Relaxed structures: P63/mmc Ru(0001) on Fm-3m HfN(100)

5 cells of Ru(0001) on 3 of HfN(100), with [1-100] along [001]; the film is strained by +0.4% and −3.4% in the plane and +0.9% along its normal. The learned potential PET-MAD placed the film on the substrate, for up to three pairs of terminations. DFT then relaxed up to 6 Å on each side of the interface, with the rest of the substrate held and the rest of the film rigid, and the same atoms of each slab alone.

The interface (Hf18N18Ru30), relaxed in r2SCAN+rVV10:
66
Lattice="3.192 3.192 0 -6.3839 3.192 0 0 0 38.4" pbc="T T F"
N -6.377 3.192 6.872
N -3.185 3.192 6.872
N 0.007 3.192 6.872
Hf -1.591 1.596 7.073
Hf -4.783 4.788 7.073
Hf -1.591 4.788 7.073
N -1.592 1.595 9.211
Hf -6.382 3.191 9.232
Hf -3.19 3.191 9.232
Hf 0.002 3.191 9.232
N -4.784 4.787 9.211
N -1.592 4.787 9.211
N 0 0 11.484
Hf -1.596 1.596 11.484
Hf 1.596 1.596 11.484
N -3.192 3.192 11.484
N 0 3.192 11.484
Hf -1.596 4.788 11.484
N -1.601 1.592 13.745
N 1.589 1.593 13.711
Hf -3.201 3.192 13.739
Hf -0.006 3.189 13.748
N -1.6 4.783 13.711
Hf -3.194 6.375 13.739
Hf -1.608 1.588 16.025
Hf -4.795 4.774 15.995
Hf -1.612 4.782 15.995
N -3.202 3.182 16.064
N -0.011 3.182 16.091
N 3.178 3.185 16.064
N 1.577 1.586 18.137
N -1.609 4.771 18.135
N -1.611 1.586 18.221
Hf -0.015 3.181 18.443
Hf -3.208 3.182 18.496
Hf 3.178 3.18 18.485
Ru -1.621 1.545 20.386
Ru 0.992 2.156 20.957
Ru -1.009 4.153 20.965
Ru -3.511 3.465 21.082
Ru -2.892 6.034 21.072
Ru 0.518 3.68 22.977
Ru -0.157 1.146 23.072
Ru -4.598 2.379 23.134
Ru -2.02 3.013 23.085
Ru -3.978 4.952 23.13
Ru -1.623 1.544 25.194
Ru 0.925 2.202 25.23
Ru -3.515 3.469 25.215
Ru -0.968 4.1 25.233
Ru -2.896 6.042 25.215
Ru -0.137 1.114 27.379
Ru -4.606 2.391 27.379
Ru -2.052 3.029 27.379
Ru 0.501 3.668 27.379
Ru -3.967 4.944 27.379
Ru -1.613 1.551 29.542
Ru 0.941 2.189 29.542
Ru -3.528 3.466 29.542
Ru -0.974 4.104 29.542
Ru -2.89 6.02 29.542
Ru -0.141 1.108 31.616
Ru -4.609 2.385 31.616
Ru -2.056 3.023 31.616
Ru 0.498 3.662 31.616
Ru -3.971 4.938 31.616

The strained slab of P63/mmc Ru(0001) alone (Ru30), relaxed in r2SCAN+rVV10:
30
Lattice="3.192 3.192 0 -6.3839 3.192 0 0 0 24" pbc="T T F"
Ru -1.637 1.537 6.688
Ru 0.916 2.175 6.688
Ru -3.552 3.452 6.688
Ru -0.999 4.091 6.688
Ru -2.914 6.006 6.688
Ru -0.165 1.095 8.759
Ru -4.634 2.371 8.759
Ru -2.08 3.01 8.759
Ru 0.474 3.648 8.759
Ru -3.995 4.925 8.759
Ru -1.64 1.531 10.901
Ru 0.913 2.169 10.901
Ru -3.556 3.446 10.901
Ru -1.002 4.084 10.901
Ru -2.917 6 10.901
Ru -0.166 1.096 13.067
Ru -4.635 2.372 13.067
Ru -2.081 3.011 13.067
Ru 0.472 3.649 13.067
Ru -3.996 4.926 13.067
Ru -1.642 1.532 15.229
Ru 0.912 2.171 15.229
Ru -3.557 3.447 15.229
Ru -1.003 4.086 15.229
Ru -2.918 6.001 15.229
Ru -0.169 1.089 17.304
Ru -4.638 2.366 17.304
Ru -2.085 3.005 17.304
Ru 0.469 3.643 17.304
Ru -4 4.92 17.304
